Relaxed surfaces of FeO4La2 (I4/mmm)

Miller indices refer to the conventional cell with roughly a = 4.0 Å, c = 12.6 Å. A slab's termination, or an adsorbate's site, needn't be the most stable one. Unless it was free, the lattice is the bulk crystal's, which may come from another functional.

A (103) slab (6 Fe, 12 La and 24 O atoms), relaxed in RPBE with the first 16 atoms held:
42
Lattice="8.1496 0 0 2.0374 8.8976 0 0 0 24.5235" pbc="T T F"
O 2.037 7.498 10.781
O 6.112 7.498 10.781
O 2.037 2.349 11.521
O 6.112 2.349 11.521
La 2.037 0.027 12.13
La 6.112 0.027 12.13
Fe 2.037 6.098 12.262
O 4.075 6.098 12.262
Fe 6.112 6.098 12.262
O 8.15 6.098 12.262
La 4.075 3.272 12.394
La 8.15 3.272 12.394
O 4.075 0.95 13.002
O 8.15 0.95 13.002
O 2.037 4.699 13.742
O 6.112 4.699 13.742
O 8.23 1.553 8.508
O 2.003 5.204 8.539
O 6.17 5.188 8.528
O 4.213 8.502 8.964
La 6.242 2.744 9.195
La 1.924 2.923 9.188
O 5.71 0.291 9.296
La 4.128 5.932 9.329
Fe 6.011 8.712 9.314
Fe 2.372 8.83 9.336
La 8.133 6.09 9.36
O 4.085 3.675 9.956
O 8.157 3.904 10.137
O 4.067 8.293 14.386
O 8.14 8.522 14.568
O 4.477 3.008 15.227
Fe 1.703 3.367 15.187
Fe 6.213 3.484 15.209
La 4.091 6.107 15.163
La 8.096 6.265 15.194
La 0.114 0.376 15.336
La 3.945 0.555 15.329
O 8.011 3.695 15.559
O 1.957 1.746 16.016
O 2.072 6.992 15.984
O 6.054 7.009 15.995

A (103) slab with O added as an adsorbate (6 Fe, 12 La and 25 O atoms, net moment 0.1 μB), relaxed in RPBE with the first 27 atoms held:
43
Lattice="8.1496 0 0 2.0374 8.8976 0 0 0 24.5235" pbc="T T F"
O 8.23 1.553 7.258
O 2.003 5.204 7.289
O 6.17 5.188 7.278
O 4.213 8.502 7.714
La 6.242 2.744 7.945
La 1.924 2.923 7.938
O 5.71 0.291 8.046
La 4.128 5.932 8.079
La 8.133 6.09 8.11
Fe 6.011 8.712 8.064
Fe 2.372 8.83 8.086
O 4.085 3.675 8.706
O 8.157 3.904 8.887
O 2.037 7.498 9.531
O 6.112 7.498 9.531
O 2.037 2.349 10.271
O 6.112 2.349 10.271
La 2.037 0.027 10.88
La 6.112 0.027 10.88
Fe 2.037 6.098 11.012
O 4.075 6.098 11.012
Fe 6.112 6.098 11.012
O 8.15 6.098 11.012
La 4.075 3.272 11.144
La 8.15 3.272 11.144
O 4.075 0.95 11.752
O 8.15 0.95 11.752
O 2.093 4.719 12.512
O 6.176 4.762 12.527
O 4.075 8.361 13.162
O 8.136 8.371 13.18
O 4.212 3.47 13.748
Fe 1.85 3.375 13.833
Fe 6.036 3.368 13.836
O 8.178 3.52 13.794
La 4.072 6.196 13.925
La 8.115 6.216 13.932
La 4.075 0.515 14.099
La 8.143 0.469 14.1
O 2.035 7.038 14.738
O 2.011 1.91 14.76
O 6.128 1.892 14.773
O 6.1 7.06 14.757

A (103) slab with CO added as an adsorbate (1 C, 6 Fe, 12 La and 25 O atoms, net moment 2 μB), relaxed in RPBE with the first 27 atoms held:
44
Lattice="8.1496 0 0 2.0374 8.8976 0 0 0 24.5235" pbc="T T F"
O 8.23 1.553 7.258
O 2.003 5.204 7.289
O 6.17 5.188 7.278
O 4.213 8.502 7.714
La 6.242 2.744 7.945
La 1.924 2.923 7.938
O 5.71 0.291 8.046
La 4.128 5.932 8.079
La 8.133 6.09 8.11
Fe 6.011 8.712 8.064
Fe 2.372 8.83 8.086
O 4.085 3.675 8.706
O 8.157 3.904 8.887
O 2.037 7.498 9.531
O 6.112 7.498 9.531
O 2.037 2.349 10.271
O 6.112 2.349 10.271
La 2.037 0.027 10.88
La 6.112 0.027 10.88
Fe 2.037 6.098 11.012
O 4.075 6.098 11.012
Fe 6.112 6.098 11.012
O 8.15 6.098 11.012
La 4.075 3.272 11.144
La 8.15 3.272 11.144
O 4.075 0.95 11.752
O 8.15 0.95 11.752
O 6.142 4.715 12.408
O 2.104 4.662 12.475
O 4.07 8.31 13.133
O 8.137 8.527 13.299
O 4.397 3.359 13.831
Fe 1.739 3.354 13.891
La 4.078 6.076 13.86
La 8.092 6.259 13.884
Fe 6.163 3.519 13.952
O 8.007 3.688 14.001
La 0.107 0.374 14.077
La 3.941 0.482 14.07
O 2.059 6.983 14.677
O 6.063 7.04 14.695
O 1.999 1.764 14.757
C 6.168 2.703 15.562
O 6.132 2.25 16.642

A (103) slab with CO added as an adsorbate (1 C, 6 Fe, 12 La and 25 O atoms, net moment 2 μB), relaxed in RPBE with the first 27 atoms held:
44
Lattice="8.1496 0 0 2.0374 8.8976 0 0 0 24.5235" pbc="T T F"
O 8.23 1.553 7.258
O 2.003 5.204 7.289
O 6.17 5.188 7.278
O 4.213 8.502 7.714
La 6.242 2.744 7.945
La 1.924 2.923 7.938
O 5.71 0.291 8.046
La 4.128 5.932 8.079
La 8.133 6.09 8.11
Fe 6.011 8.712 8.064
Fe 2.372 8.83 8.086
O 4.085 3.675 8.706
O 8.157 3.904 8.887
O 2.037 7.498 9.531
O 6.112 7.498 9.531
O 2.037 2.349 10.271
O 6.112 2.349 10.271
La 2.037 0.027 10.88
La 6.112 0.027 10.88
Fe 2.037 6.098 11.012
O 4.075 6.098 11.012
Fe 6.112 6.098 11.012
O 8.15 6.098 11.012
La 4.075 3.272 11.144
La 8.15 3.272 11.144
O 4.075 0.95 11.752
O 8.15 0.95 11.752
O 6.104 4.845 12.441
O 2.115 4.722 12.628
O 4.066 8.347 13.152
O 8.131 8.533 13.298
O 4.52 2.972 13.831
O 8.067 3.311 13.828
Fe 6.235 3.472 13.771
La 4.04 6.14 13.91
La 8.121 6.305 13.938
La 3.962 0.54 14.07
La 8.247 0.473 14.075
Fe 1.806 3.493 14.188
O 6.082 7.018 14.72
O 2.037 7.116 14.71
O 1.985 1.797 14.805
C 2.35 4.228 15.67
O 2.624 4.528 16.775

A (103) slab (6 Fe, 12 La and 24 O atoms), relaxed in RPBE with the first 27 atoms held:
42
Lattice="8.1496 0 0 2.0374 8.8976 0 0 0 24.5235" pbc="T T F"
O 8.23 1.553 7.258
O 2.003 5.204 7.289
O 6.17 5.188 7.278
O 4.213 8.502 7.714
La 6.242 2.744 7.945
La 1.924 2.923 7.938
O 5.71 0.291 8.046
La 4.128 5.932 8.079
La 8.133 6.09 8.11
Fe 6.011 8.712 8.064
Fe 2.372 8.83 8.086
O 4.085 3.675 8.706
O 8.157 3.904 8.887
O 2.037 7.498 9.531
O 6.112 7.498 9.531
O 2.037 2.349 10.271
O 6.112 2.349 10.271
La 2.037 0.027 10.88
La 6.112 0.027 10.88
Fe 2.037 6.098 11.012
O 4.075 6.098 11.012
Fe 6.112 6.098 11.012
O 8.15 6.098 11.012
La 4.075 3.272 11.144
La 8.15 3.272 11.144
O 4.075 0.95 11.752
O 8.15 0.95 11.752
O 6.107 4.758 12.371
O 2.105 4.65 12.519
O 4.068 8.311 13.141
O 8.143 8.536 13.328
O 4.47 3.045 13.924
Fe 1.735 3.346 13.941
Fe 6.202 3.524 13.859
La 4.078 6.111 13.888
La 8.104 6.276 13.929
La 0.119 0.394 14.086
La 3.945 0.554 14.074
O 8.009 3.659 14.191
O 2.07 6.998 14.72
O 6.063 7 14.723
O 1.97 1.742 14.811

A (103) slab (8 Fe, 16 La and 32 O atoms), relaxed in r2SCAN with the first 22 atoms held:
56
Lattice="8.0483 0 0 2.0121 8.763 0 0 0 27.3088" pbc="T T F"
La 4.024 5.99 12.053
La 8.048 5.99 12.053
Fe 2.012 3.219 12.196
O 4.024 3.219 12.196
Fe 6.036 3.219 12.196
O 8.048 3.219 12.196
La 4.024 0.449 12.339
La 8.048 0.449 12.339
O 2.012 6.908 12.925
O 6.036 6.908 12.925
O 2.012 1.833 13.654
O 6.036 1.833 13.654
O 4.024 5.522 14.384
O 8.048 5.522 14.384
La 4.024 3.218 14.97
La 8.048 3.218 14.97
Fe 2.012 0.447 15.113
O 4.024 0.447 15.113
Fe 6.036 0.447 15.113
O 8.048 0.447 15.113
La 2.012 6.44 15.256
La 6.036 6.44 15.256
O 2.021 7.573 8.369
O 1.997 2.391 8.54
O 6.062 2.392 8.556
La 1.889 0.065 9.141
La 6.167 0.019 9.151
O 4.168 5.949 9.311
Fe 2.162 6.009 9.311
O 7.805 6.054 9.349
La 4.033 3.128 9.374
La 8.06 3.279 9.365
Fe 6.002 5.831 9.431
O 4.025 0.877 9.932
O 8.056 1.074 10.071
O 1.997 4.621 10.707
O 6.023 4.541 10.841
O 4.015 8.321 11.438
O 8.065 8.33 11.452
O 1.995 4.099 15.857
O 6.045 4.109 15.871
O 4.038 7.888 16.468
O 8.063 7.808 16.602
O 8.041 2.592 17.238
O 4.023 2.789 17.377
La 8.037 0.388 17.944
La 4.015 0.538 17.935
Fe 4.058 6.599 17.878
O 2.255 6.376 17.96
Fe 7.899 6.42 17.998
O 5.892 6.48 17.997
La 1.881 3.648 18.158
La 6.159 3.602 18.168
O 1.986 1.274 18.753
O 6.051 1.276 18.768
O 8.039 4.857 18.939

A (103) slab (8 Fe, 16 La and 32 O atoms, net moment 0.7 μB), relaxed in r2SCAN with the first 24 atoms held:
56
Lattice="8.0483 0 0 2.0121 8.763 0 0 0 26.5795" pbc="T T F"
La 4.024 5.99 11.324
La 8.048 5.99 11.324
Fe 2.012 3.219 11.466
O 4.024 3.219 11.466
Fe 6.036 3.219 11.466
O 8.048 3.219 11.466
La 4.024 0.449 11.609
La 8.048 0.449 11.609
O 2.012 6.908 12.196
O 6.036 6.908 12.196
O 2.012 1.833 12.925
O 6.036 1.833 12.925
O 4.024 5.522 13.654
O 8.048 5.522 13.654
La 4.024 3.218 14.241
La 8.048 3.218 14.241
Fe 2.012 0.447 14.384
O 4.024 0.447 14.384
Fe 6.036 0.447 14.384
O 8.048 0.447 14.384
La 2.012 6.44 14.527
La 6.036 6.44 14.527
O 2.012 4.136 15.113
O 6.036 4.136 15.113
O 6.033 2.383 7.849
O 2.015 2.392 7.881
La 6.01 0.045 8.448
La 2.038 0.063 8.449
O 8.091 6.065 8.449
Fe 6.036 5.967 8.494
O 3.981 6.064 8.451
Fe 2.01 5.893 8.573
La 4.043 3.229 8.72
La 8.03 3.201 8.718
O 4.03 0.934 9.215
O 8.043 0.882 9.175
O 2.012 4.587 10.03
O 6.037 4.567 10.027
O 4.025 8.341 10.657
O 8.047 8.335 10.657
O 4.039 7.789 15.761
O 8.071 7.878 15.788
O 4.022 2.608 16.456
O 8.047 2.634 16.469
O 1.897 6.637 17.107
O 6.221 6.596 17.074
La 4.048 0.459 17.23
La 8.004 0.491 17.234
Fe 3.892 6.473 17.208
Fe 8.054 6.467 17.153
La 2.018 3.622 17.457
La 6.03 3.698 17.458
O 2.009 1.262 18.027
O 6.029 1.337 18.06
O 4.017 4.919 18.077
O 8.074 5.001 18.08

A (101) slab (12 Fe, 24 La and 48 O atoms), relaxed in r2SCAN:
84
Lattice="8.0483 0 0 4.0241 13.3271 0 0 0 27.1489" pbc="T T F"
O 8.071 0.588 8.075
O 6.059 7.251 8.075
O 1.994 6.593 8.283
O 8.03 13.257 8.283
La 7.848 5.836 8.408
La 4.213 5.88 8.388
La 5.836 12.499 8.408
La 10.249 12.544 8.388
O 6.017 4.425 8.61
O 4.005 11.089 8.61
Fe 4.008 1.149 9.778
Fe 8.061 1.36 9.786
Fe 10.045 7.812 9.778
Fe 6.049 8.024 9.786
O 2.018 1.218 9.946
O 6.024 1.158 9.896
O 4.012 7.822 9.896
O 8.054 7.882 9.946
O 8.149 4.849 10.501
O 3.899 4.853 10.484
O 6.137 11.513 10.501
O 9.936 11.517 10.484
La 6.004 3.658 10.797
La 3.992 10.321 10.797
La 2.019 3.597 11.178
La 8.056 10.26 11.178
O 4.068 1.927 11.662
O 7.99 1.955 11.659
O 5.978 8.619 11.659
O 10.104 8.59 11.662
La 6.023 0.016 12.174
La 8.045 6.636 12.222
La 4.011 6.679 12.174
La 6.033 13.299 12.222
O 6.04 5.413 12.496
O 4.027 12.076 12.496
O 1.992 5.462 12.601
O 8.029 12.126 12.601
O 2.003 2.532 13.432
O 8.04 9.196 13.432
Fe 4.017 2.415 13.551
Fe 8.041 2.415 13.551
Fe 6.029 9.079 13.551
Fe 10.053 9.079 13.551
O 6.03 2.298 13.67
O 4.018 8.962 13.67
O 4.029 6.032 14.501
O 10.066 12.695 14.501
O 8.031 6.081 14.605
O 6.019 12.745 14.605
La 2.011 4.815 14.927
La 6.025 4.858 14.88
La 4.013 11.522 14.88
La 8.047 11.478 14.927
O 3.966 2.903 15.44
O 8.093 2.875 15.443
O 6.08 9.539 15.443
O 10.002 9.567 15.44
La 6.014 1.233 15.924
La 4.002 7.897 15.924
La 2.03 1.172 16.305
La 8.066 7.836 16.305
O 2.122 6.641 16.617
O 5.921 6.645 16.601
O 8.159 13.304 16.617
O 11.958 13.308 16.601
O 6.016 3.612 17.155
O 2.01 3.672 17.205
O 4.004 10.276 17.155
O 8.046 10.336 17.205
Fe 8.021 3.47 17.315
Fe 4.026 3.681 17.324
Fe 6.009 10.134 17.315
Fe 10.062 10.345 17.324
O 2.017 0.405 18.492
O 8.053 7.069 18.492
La 1.809 5.614 18.713
La 6.222 5.658 18.694
La 4.21 12.322 18.694
La 7.845 12.277 18.713
O 4.028 4.901 18.818
O 10.064 11.564 18.818
O 8.011 4.243 19.026
O 5.999 10.906 19.026

A (116) slab (8 Fe, 16 La and 32 O atoms), relaxed in r2SCAN:
56
Lattice="5.691 0 0 0 10.6408 0 0 0 29.23" pbc="T T F"
O 0.946 9.386 8.28
La 0.144 7.128 8.537
O 1.473 5.223 8.647
O 4.446 5.199 8.729
Fe 0.102 0.228 8.835
La 0.122 3.517 9.02
O 4.29 1.087 9.534
O 1.446 1.254 9.714
O 4.279 7.69 10.171
La 2.732 9.524 10.161
Fe 2.938 2.268 10.326
La 2.94 5.65 10.425
O 1.439 7.481 10.424
O 4.353 3.399 11.183
O 1.47 3.553 11.191
La 5.656 1.118 11.933
O 1.387 9.849 12.033
Fe 0.028 4.608 12.099
O 4.218 9.86 12.071
La 5.637 7.979 12.192
O 4.243 5.731 12.834
O 1.39 5.69 13.041
La 2.814 3.432 13.595
O 1.399 1.51 13.771
O 4.238 1.54 13.772
Fe 2.813 6.848 13.763
La 2.822 10.247 13.929
O 4.226 7.939 14.628
O 1.381 8.041 14.601
La 5.668 5.732 15.301
O 1.392 3.799 15.457
O 4.245 3.829 15.457
Fe 5.659 9.131 15.466
La 5.66 1.907 15.635
O 4.235 10.289 16.187
O 1.398 10.249 16.395
La 2.791 8 17.037
Fe 2.874 0.731 17.13
O 1.373 6.119 17.157
O 4.233 6.131 17.196
La 2.811 4.221 17.296
O 4.317 1.786 18.037
O 1.508 1.939 18.046
O 4.285 8.498 18.805
La 0.096 10.33 18.805
Fe 0.094 3.071 18.903
La 5.578 6.456 19.068
O 1.434 8.289 19.058
O 4.292 4.083 19.515
O 1.445 4.251 19.695
La 2.969 1.821 20.21
Fe 2.948 5.11 20.393
O 1.601 0.139 20.5
O 4.319 0.115 20.582
La 2.99 8.851 20.692
O 3.793 6.593 20.947

A (102) slab (14 Fe, 28 La and 56 O atoms), relaxed in r2SCAN with the first 32 atoms held:
98
Lattice="8.0483 0 0 0 15.0397 0 0 0 27.5381" pbc="T T F"
La 2.012 10.196 11.897
La 6.036 10.196 11.897
La 0 6.98 12.242
La 4.024 6.98 12.242
O 2.012 0.53 12.919
O 6.036 0.53 12.919
O 0 4.29 12.919
Fe 2.012 4.29 12.919
O 4.024 4.29 12.919
Fe 6.036 4.29 12.919
O 2.012 8.05 12.919
O 6.036 8.05 12.919
O 0 11.81 12.919
O 4.024 11.81 12.919
La 0 1.599 13.597
La 4.024 1.599 13.597
La 2.012 13.423 13.941
La 6.036 13.423 13.941
O 2.012 3.213 14.619
O 6.036 3.213 14.619
O 0 6.973 14.619
O 4.024 6.973 14.619
Fe 0 10.733 14.619
O 2.012 10.733 14.619
Fe 4.024 10.733 14.619
O 6.036 10.733 14.619
O 0 14.493 14.619
O 4.024 14.493 14.619
La 2.012 8.043 15.297
La 6.036 8.043 15.297
La 0 4.826 15.641
La 4.024 4.826 15.641
O 2.012 14.808 7.844
O 4.045 11.355 7.86
O 8.027 11.357 7.861
O 6.036 14.833 7.858
Fe 0.018 14.837 7.969
Fe 4.006 14.839 7.966
O 6.038 7.771 8.265
La 2.015 12.209 8.534
La 6.034 12.331 8.51
La 7.926 9.133 8.846
La 4.148 9.12 8.851
O 2.012 10.039 9.43
O 6.037 2.834 9.542
Fe 6.074 6.465 9.533
O 2.013 2.844 9.559
O 0.167 6.449 9.577
O 3.835 6.47 9.582
O 6.036 10.275 9.565
Fe 2.006 6.323 9.705
O 0.006 14.039 9.688
O 4.019 14.039 9.684
La 4.04 3.784 10.187
La 8.036 3.776 10.19
La 6.035 0.647 10.488
La 2.014 0.668 10.479
O 2.015 12.71 11.119
O 4.027 1.687 11.213
O 8.046 1.684 11.221
O 6.035 5.391 11.199
O 4.037 9.148 11.206
O 8.037 9.145 11.201
O 6.034 12.825 11.178
Fe 4.027 12.866 11.239
Fe 8.045 12.865 11.241
O 2.007 5.356 11.352
O 0.007 9.711 16.214
Fe 2.011 2.12 16.299
Fe 6.037 2.12 16.299
O 4.027 2.216 16.333
O 2.013 13.34 16.295
O 6.033 13.33 16.303
O 8.044 2.338 16.396
O 2.025 5.882 16.368
O 6.019 5.874 16.356
O 4.034 9.661 16.363
La 4.026 14.436 16.995
La 8.044 14.427 17.019
La 2.02 11.302 17.368
La 6.021 11.283 17.372
O 2.008 0.973 17.82
O 6.039 0.975 17.827
Fe 0.017 8.712 17.843
O 4.026 4.682 17.986
O 6.252 8.525 17.968
O 1.859 8.602 17.977
Fe 3.928 8.553 18.006
O 4.023 12.274 18.032
O 8.046 12.271 18.021
O 8.047 4.917 18.118
La 2.137 5.827 18.713
La 5.91 5.869 18.697
La 4.032 2.626 18.904
La 8.041 2.773 18.904
O 4.015 7.209 19.246
O 2.041 3.591 19.647
O 6.007 3.594 19.649
